Relaxed structures from a DFT study of the MnP-type NiSi(010) / 3.5 C atoms per nm² / MnP-type NiSi(010) junction

They can include metastable forms and reference structures, such as a clean host or a free molecule. Learned potentials proposed many of the starting structures, and made any amorphous part.

One of the parted halves (1 C, 29 Ni and 28 Si atoms), relaxed in r2SCAN with the first 24 atoms held:
58
Lattice="7.5596 0 0 0.6488 7.5317 0 0 0 36" pbc="T T F"
Si 1.579 0.156 6.5
Si 6.043 0.783 6.5
Ni 2.607 2.285 6.5
Ni 0.378 3.708 6.5
Si 5.683 3.921 6.5
Si 2.587 4.549 6.5
Ni 6.711 6.051 6.5
Ni 4.482 7.474 6.5
Ni 0 0 8.172
Si 4.123 1.502 8.172
Si 1.027 2.13 8.172
Ni 6.333 2.343 8.172
Ni 4.104 3.766 8.172
Si 0.668 5.268 8.172
Si 5.132 5.895 8.172
Ni 2.878 6.109 8.172
Si 1.579 0.156 9.844
Si 6.043 0.783 9.844
Ni 2.607 2.285 9.844
Ni 0.378 3.708 9.844
Si 5.683 3.921 9.844
Si 2.587 4.549 9.844
Ni 6.711 6.051 9.844
Ni 4.482 7.474 9.844
Ni 7.553 0.007 11.499
Si 4.13 1.497 11.515
Si 1.013 2.113 11.502
Ni 6.326 2.345 11.505
Ni 4.106 3.773 11.525
Si 0.68 5.279 11.498
Si 5.129 5.901 11.507
Ni 2.873 6.115 11.511
Ni 2.59 2.278 13.141
Ni 0.395 3.715 13.147
Ni 6.723 6.065 13.143
Si 1.571 0.123 13.202
Si 6.044 0.796 13.212
Si 5.724 3.949 13.165
Si 2.596 4.566 13.204
Ni 4.475 7.465 13.181
Ni 4.136 3.802 14.748
Ni 7.538 0.005 14.822
Si 4.117 1.538 14.786
Si 0.951 2.082 14.787
Si 0.703 5.285 14.827
Ni 6.298 2.374 14.864
Si 5.169 5.942 14.88
Ni 2.909 6.082 14.941
Ni 2.488 2.161 16.323
Ni 0.489 3.687 16.321
Ni 3.875 0.023 16.407
Si 5.869 4.146 16.438
Ni 6.805 6.082 16.411
Si 2.653 4.381 16.486
Si 1.598 0.127 16.57
Si 6.037 0.822 16.86
Ni 4.675 2.461 16.874
C 8.112 7.331 17.061

One of the parted halves (1 C, 26 Ni and 27 Si atoms), relaxed in r2SCAN with the first 24 atoms held:
54
Lattice="7.5596 0 0 0.6488 7.5317 0 0 0 36" pbc="T T F"
Si 4.124 1.5 24.821
Si 1.028 2.127 24.821
Ni 6.334 2.34 24.821
Ni 4.105 3.763 24.821
Si 0.669 5.266 24.821
Si 5.132 5.893 24.821
Ni 2.879 6.106 24.821
Ni 0.65 7.529 24.821
Si 1.58 0.153 26.493
Si 6.044 0.78 26.493
Ni 2.607 2.283 26.493
Ni 0.378 3.705 26.493
Si 5.684 3.919 26.493
Si 2.588 4.546 26.493
Ni 6.712 6.048 26.493
Ni 4.482 7.471 26.493
Si 4.124 1.5 28.165
Si 1.028 2.127 28.165
Ni 6.334 2.34 28.165
Ni 4.105 3.763 28.165
Si 0.669 5.266 28.165
Si 5.132 5.893 28.165
Ni 2.879 6.106 28.165
Ni 0.65 7.529 28.165
Si 0.672 2.438 18.078
Si 0.754 5.176 18.231
Ni 7.524 0.04 18.35
Si 4.885 5.712 18.374
Ni 2.77 6.161 18.446
C 6.57 2.328 18.958
Si 5.593 3.779 19.623
Ni 6.682 6.008 19.712
Si 1.601 0.299 19.793
Si 5.982 0.784 19.875
Si 2.546 4.502 19.854
Ni 4.501 7.449 19.862
Ni 2.552 2.297 19.96
Ni 0.324 3.664 20.059
Ni 4.13 3.766 21.422
Ni 7.554 0.02 21.489
Si 4.126 1.507 21.453
Si 0.658 5.321 21.498
Si 5.145 5.889 21.452
Ni 2.87 6.101 21.483
Si 1.023 2.082 21.58
Ni 6.314 2.339 21.623
Ni 0.378 3.723 23.143
Si 5.66 3.944 23.148
Si 2.607 4.539 23.138
Ni 4.493 7.457 23.128
Si 1.592 0.137 23.159
Si 6.027 0.76 23.183
Ni 2.63 2.276 23.178
Ni 6.709 6.045 23.157

One of the parted halves (1 C, 28 Ni and 28 Si atoms), relaxed in r2SCAN with the first 24 atoms held:
57
Lattice="7.5596 0 0 0.6488 7.5317 0 0 0 36" pbc="T T F"
Si 1.579 0.156 6.5
Si 6.043 0.783 6.5
Ni 2.607 2.285 6.5
Ni 0.378 3.708 6.5
Si 5.683 3.921 6.5
Si 2.587 4.549 6.5
Ni 6.711 6.051 6.5
Ni 4.482 7.474 6.5
Ni 0 0 8.172
Si 4.123 1.502 8.172
Si 1.027 2.13 8.172
Ni 6.333 2.343 8.172
Ni 4.104 3.766 8.172
Si 0.668 5.268 8.172
Si 5.132 5.895 8.172
Ni 2.878 6.109 8.172
Si 1.579 0.156 9.844
Si 6.043 0.783 9.844
Ni 2.607 2.285 9.844
Ni 0.378 3.708 9.844
Si 5.683 3.921 9.844
Si 2.587 4.549 9.844
Ni 6.711 6.051 9.844
Ni 4.482 7.474 9.844
Ni 7.555 0.004 11.525
Si 4.138 1.512 11.495
Si 1.019 2.128 11.502
Ni 6.329 2.351 11.515
Ni 4.101 3.77 11.49
Si 0.668 5.265 11.518
Si 5.127 5.882 11.504
Ni 2.871 6.108 11.51
Ni 2.611 2.283 13.136
Ni 4.491 7.475 13.134
Si 1.594 0.175 13.172
Si 6.042 0.795 13.203
Ni 0.376 3.698 13.184
Si 5.678 3.909 13.192
Si 2.588 4.539 13.177
Ni 6.699 6.049 13.164
Ni 0.016 0.001 14.812
Si 4.107 1.515 14.833
Ni 4.086 3.78 14.801
Si 0.695 5.28 14.815
Si 5.092 5.874 14.824
Ni 2.853 6.112 14.828
Si 1.046 2.135 14.872
Ni 6.339 2.337 14.897
Ni 6.719 5.988 16.304
Ni 4.506 7.434 16.344
Si 1.641 0.238 16.425
Si 5.966 0.691 16.404
Ni 2.654 2.258 16.428
Ni 0.418 3.737 16.369
Si 5.686 3.959 16.568
Si 2.508 4.63 16.621
C 3.946 3.604 16.972

One of the parted halves (1 C, 27 Ni and 27 Si atoms), relaxed in r2SCAN with the first 24 atoms held:
55
Lattice="7.5596 0 0 0.6488 7.5317 0 0 0 36" pbc="T T F"
Si 4.124 1.5 24.821
Si 1.028 2.127 24.821
Ni 6.334 2.34 24.821
Ni 4.105 3.763 24.821
Si 0.669 5.266 24.821
Si 5.132 5.893 24.821
Ni 2.879 6.106 24.821
Ni 0.65 7.529 24.821
Si 1.58 0.153 26.493
Si 6.044 0.78 26.493
Ni 2.607 2.283 26.493
Ni 0.378 3.705 26.493
Si 5.684 3.919 26.493
Si 2.588 4.546 26.493
Ni 6.712 6.048 26.493
Ni 4.482 7.471 26.493
Si 4.124 1.5 28.165
Si 1.028 2.127 28.165
Ni 6.334 2.34 28.165
Ni 4.105 3.763 28.165
Si 0.669 5.266 28.165
Si 5.132 5.893 28.165
Ni 2.879 6.106 28.165
Ni 0.65 7.529 28.165
C 6.815 6.12 17.718
Si 0.696 5.059 18.132
Si 5.079 5.816 18.18
Ni 8.142 7.343 18.259
Ni 2.788 6.077 18.377
Si 4.359 1.681 18.452
Ni 4.051 3.83 18.458
Si 1.527 0.281 19.722
Si 6.189 0.787 19.752
Si 5.756 3.878 19.809
Ni 4.468 7.48 19.793
Ni 2.639 2.256 19.918
Si 2.492 4.494 19.882
Ni 6.718 6.028 19.916
Ni 0.398 3.683 19.992
Ni 2.851 6.132 21.449
Si 4.137 1.49 21.471
Si 1.034 2.078 21.503
Ni 6.329 2.321 21.493
Ni 4.126 3.776 21.5
Si 0.669 5.301 21.526
Si 5.116 5.9 21.473
Ni 7.547 0.011 21.572
Si 5.692 3.92 23.148
Si 2.6 4.553 23.133
Ni 4.49 7.462 23.149
Si 1.598 0.153 23.167
Si 6.023 0.788 23.162
Ni 2.622 2.279 23.156
Ni 0.388 3.703 23.152
Ni 6.705 6.049 23.187

One of the parted halves (1 C, 30 Ni and 31 Si atoms), relaxed in r2SCAN with the first 24 atoms held:
62
Lattice="7.5596 0 0 0.6488 7.5317 0 0 0 36" pbc="T T F"
Si 1.579 0.156 6.5
Si 6.043 0.783 6.5
Ni 2.607 2.285 6.5
Ni 0.378 3.708 6.5
Si 5.683 3.921 6.5
Si 2.587 4.549 6.5
Ni 6.711 6.051 6.5
Ni 4.482 7.474 6.5
Ni 0 0 8.172
Si 4.123 1.502 8.172
Si 1.027 2.13 8.172
Ni 6.333 2.343 8.172
Ni 4.104 3.766 8.172
Si 0.668 5.268 8.172
Si 5.132 5.895 8.172
Ni 2.878 6.109 8.172
Si 1.579 0.156 9.844
Si 6.043 0.783 9.844
Ni 2.607 2.285 9.844
Ni 0.378 3.708 9.844
Si 5.683 3.921 9.844
Si 2.587 4.549 9.844
Ni 6.711 6.051 9.844
Ni 4.482 7.474 9.844
Ni 7.555 0.005 11.524
Si 4.128 1.512 11.503
Si 1.039 2.123 11.51
Ni 6.332 2.348 11.502
Ni 4.106 3.769 11.522
Si 0.668 5.275 11.514
Si 5.131 5.891 11.512
Ni 2.879 6.112 11.503
Ni 0.384 3.685 13.142
Si 1.603 0.172 13.156
Si 6.018 0.812 13.186
Ni 2.62 2.276 13.2
Si 5.693 3.902 13.201
Si 2.603 4.539 13.178
Ni 6.691 6.057 13.184
Ni 4.487 7.482 13.164
Ni 0.005 0.02 14.715
Si 0.715 5.268 14.746
Si 5.076 5.917 14.829
Ni 2.858 6.12 14.847
Si 4.126 1.489 14.879
Si 1.023 2.13 14.877
Ni 6.333 2.321 14.906
Ni 4.113 3.772 14.853
Ni 6.756 6.101 16.266
Ni 0.376 3.766 16.367
Si 1.583 0.215 16.469
Ni 2.625 2.266 16.472
Si 5.739 3.961 16.474
Si 2.446 4.547 16.548
Ni 4.526 7.491 16.614
Si 6.166 0.875 16.706
C 8.183 7.312 17.345
Ni 4.071 3.873 17.883
Si 4.309 1.723 17.967
Ni 2.872 6.143 17.996
Si 5.237 5.795 18.109
Si 7.97 5.668 18.243

One of the parted halves (1 C, 25 Ni and 24 Si atoms), relaxed in r2SCAN with the first 24 atoms held:
50
Lattice="7.5596 0 0 0.6488 7.5317 0 0 0 36" pbc="T T F"
Si 4.124 1.5 24.821
Si 1.028 2.127 24.821
Ni 6.334 2.34 24.821
Ni 4.105 3.763 24.821
Si 0.669 5.266 24.821
Si 5.132 5.893 24.821
Ni 2.879 6.106 24.821
Ni 0.65 7.529 24.821
Si 1.58 0.153 26.493
Si 6.044 0.78 26.493
Ni 2.607 2.283 26.493
Ni 0.378 3.705 26.493
Si 5.684 3.919 26.493
Si 2.588 4.546 26.493
Ni 6.712 6.048 26.493
Ni 4.482 7.471 26.493
Si 4.124 1.5 28.165
Si 1.028 2.127 28.165
Ni 6.334 2.34 28.165
Ni 4.105 3.763 28.165
Si 0.669 5.266 28.165
Si 5.132 5.893 28.165
Ni 2.879 6.106 28.165
Ni 0.65 7.529 28.165
C 8.01 7.433 19.238
Ni 1.504 5.829 19.347
Si 1.567 0.383 19.67
Si 5.912 0.899 19.693
Si 3.068 4.383 19.692
Si 5.649 4.013 19.826
Ni 0.387 3.69 19.948
Ni 6.693 6.053 19.899
Ni 4.496 7.494 19.983
Ni 2.668 2.241 20.082
Ni 6.295 2.362 21.445
Ni 2.877 6.106 21.448
Ni 7.551 0.046 21.486
Si 0.976 2.141 21.488
Si 0.672 5.279 21.472
Si 5.127 5.871 21.478
Si 4.171 1.49 21.561
Ni 4.12 3.744 21.647
Si 1.577 0.136 23.125
Si 6.068 0.782 23.136
Si 2.563 4.581 23.126
Ni 2.592 2.28 23.163
Ni 0.394 3.703 23.155
Si 5.728 3.931 23.191
Ni 6.725 6.049 23.167
Ni 4.485 7.459 23.166

One of the parted halves (28 Ni and 28 Si atoms), relaxed in r2SCAN with the first 24 atoms held:
56
Lattice="7.5596 0 0 0.6488 7.5317 0 0 0 36" pbc="T T F"
Si 1.579 0.156 6.5
Si 6.043 0.783 6.5
Ni 2.607 2.285 6.5
Ni 0.378 3.708 6.5
Si 5.683 3.921 6.5
Si 2.587 4.549 6.5
Ni 6.711 6.051 6.5
Ni 4.482 7.474 6.5
Ni 0 0 8.172
Si 4.123 1.502 8.172
Si 1.027 2.13 8.172
Ni 6.333 2.343 8.172
Ni 4.104 3.766 8.172
Si 0.668 5.268 8.172
Si 5.132 5.895 8.172
Ni 2.878 6.109 8.172
Si 1.579 0.156 9.844
Si 6.043 0.783 9.844
Ni 2.607 2.285 9.844
Ni 0.378 3.708 9.844
Si 5.683 3.921 9.844
Si 2.587 4.549 9.844
Ni 6.711 6.051 9.844
Ni 4.482 7.474 9.844
Ni 7.557 0.007 11.514
Si 4.134 1.507 11.502
Si 1.022 2.121 11.502
Ni 6.327 2.348 11.513
Ni 4.102 3.772 11.514
Si 0.678 5.273 11.502
Si 5.125 5.887 11.502
Ni 2.871 6.114 11.514
Ni 0.38 3.705 13.149
Si 1.585 0.161 13.19
Si 6.036 0.779 13.189
Ni 2.609 2.285 13.151
Si 5.689 3.927 13.19
Si 2.581 4.545 13.189
Ni 6.713 6.05 13.15
Ni 4.484 7.471 13.15
Ni 0.013 0.004 14.841
Si 4.117 1.513 14.847
Si 1.018 2.138 14.847
Ni 6.328 2.332 14.841
Ni 4.118 3.77 14.842
Si 0.66 5.278 14.846
Si 5.123 5.905 14.847
Ni 2.872 6.097 14.841
Ni 2.623 2.261 16.375
Ni 0.399 3.689 16.375
Ni 6.728 6.028 16.375
Ni 4.504 7.456 16.375
Si 1.627 0.224 16.456
Si 5.971 0.741 16.457
Si 5.732 3.991 16.457
Si 2.514 4.506 16.454

One of the parted halves (2 C, 27 Ni and 27 Si atoms), relaxed in r2SCAN with the first 24 atoms held:
56
Lattice="7.5596 0 0 0.6488 7.5317 0 0 0 36" pbc="T T F"
Si 4.124 1.5 24.821
Si 1.028 2.127 24.821
Ni 6.334 2.34 24.821
Ni 4.105 3.763 24.821
Si 0.669 5.266 24.821
Si 5.132 5.893 24.821
Ni 2.879 6.106 24.821
Ni 0.65 7.529 24.821
Si 1.58 0.153 26.493
Si 6.044 0.78 26.493
Ni 2.607 2.283 26.493
Ni 0.378 3.705 26.493
Si 5.684 3.919 26.493
Si 2.588 4.546 26.493
Ni 6.712 6.048 26.493
Ni 4.482 7.471 26.493
Si 4.124 1.5 28.165
Si 1.028 2.127 28.165
Ni 6.334 2.34 28.165
Ni 4.105 3.763 28.165
Si 0.669 5.266 28.165
Si 5.132 5.893 28.165
Ni 2.879 6.106 28.165
Ni 0.65 7.529 28.165
C 7.727 5.442 17.067
C 6.638 6.078 17.316
Si 1.473 4.487 17.888
Ni 3.889 3.851 18.348
Si 5.095 5.84 18.273
Ni 8.148 6.919 18.318
Si 4.373 1.742 18.498
Ni 2.921 6.091 18.457
Si 6.22 0.737 19.645
Si 1.513 0.264 19.669
Si 5.749 3.866 19.711
Ni 4.493 7.512 19.793
Ni 2.617 2.263 19.933
Ni 0.441 3.677 19.915
Si 2.54 4.54 20.04
Ni 6.67 6.009 20.015
Ni 6.325 2.312 21.416
Ni 7.539 0 21.521
Si 4.152 1.473 21.473
Si 1.008 2.073 21.478
Ni 4.149 3.752 21.49
Si 0.667 5.272 21.526
Si 5.086 5.903 21.514
Ni 2.856 6.173 21.536
Si 6.037 0.794 23.139
Ni 2.616 2.273 23.133
Si 5.702 3.901 23.146
Si 2.602 4.537 23.149
Si 1.57 0.175 23.169
Ni 0.387 3.689 23.159
Ni 6.703 6.047 23.166
Ni 4.48 7.476 23.173
